Relaxed structures from a DFT study of CH adsorbed on Mo(110)

They can include metastable forms and reference structures, such as a clean host or a free molecule. Learned potentials proposed many of the starting structures, and made any amorphous part.

A slab (CHMo64), relaxed in rev-vdW-DF2 with the first 32 atoms held:
66
Lattice="10.9074 0 0 -3.6358 10.2836 0 0 0 22.5" pbc="T T F"
Mo 0 0 6
Mo 2.727 0 6
Mo 5.454 0 6
Mo 8.181 0 6
Mo -0.909 2.571 6
Mo 1.818 2.571 6
Mo 4.545 2.571 6
Mo 7.272 2.571 6
Mo -1.818 5.142 6
Mo 0.909 5.142 6
Mo 3.636 5.142 6
Mo 6.363 5.142 6
Mo -2.727 7.713 6
Mo 0 7.713 6
Mo 2.727 7.713 6
Mo 5.454 7.713 6
Mo 0.909 1.285 8.226
Mo 3.636 1.285 8.226
Mo 6.363 1.285 8.226
Mo 9.089 1.285 8.226
Mo 0 3.856 8.226
Mo 2.727 3.856 8.226
Mo 5.454 3.856 8.226
Mo 8.181 3.856 8.226
Mo -0.909 6.427 8.226
Mo 1.818 6.427 8.226
Mo 4.545 6.427 8.226
Mo 7.272 6.427 8.226
Mo -1.818 8.998 8.226
Mo 0.909 8.998 8.226
Mo 3.636 8.998 8.226
Mo 6.363 8.998 8.226
Mo 1.818 2.571 10.45
Mo 3.657 5.173 10.426
Mo 7.25 10.253 10.426
Mo 2.713 0.004 10.478
Mo 5.436 0.012 10.474
Mo 8.168 0.001 10.463
Mo -0.901 2.559 10.477
Mo 4.537 2.583 10.478
Mo 7.271 2.571 10.461
Mo -1.801 5.13 10.474
Mo 0.923 5.138 10.477
Mo 6.375 5.141 10.463
Mo -2.722 7.702 10.464
Mo 0 7.713 10.461
Mo 2.722 7.724 10.463
Mo 5.454 7.713 10.46
Mo 0.848 1.198 12.636
Mo 6.336 1.295 12.599
Mo 9.063 1.288 12.6
Mo 8.208 3.847 12.599
Mo 2.789 3.943 12.636
Mo 5.48 3.854 12.6
Mo -0.891 6.405 12.6
Mo 4.545 6.427 12.589
Mo 7.275 6.425 12.6
Mo 1.807 6.452 12.601
Mo -1.807 8.974 12.6
Mo 0.891 9.021 12.599
Mo 3.632 9.001 12.6
Mo 6.363 8.998 12.589
Mo 3.569 1.333 12.659
Mo 0.065 3.81 12.658
C 1.817 2.572 13.839
H 1.815 2.573 14.944
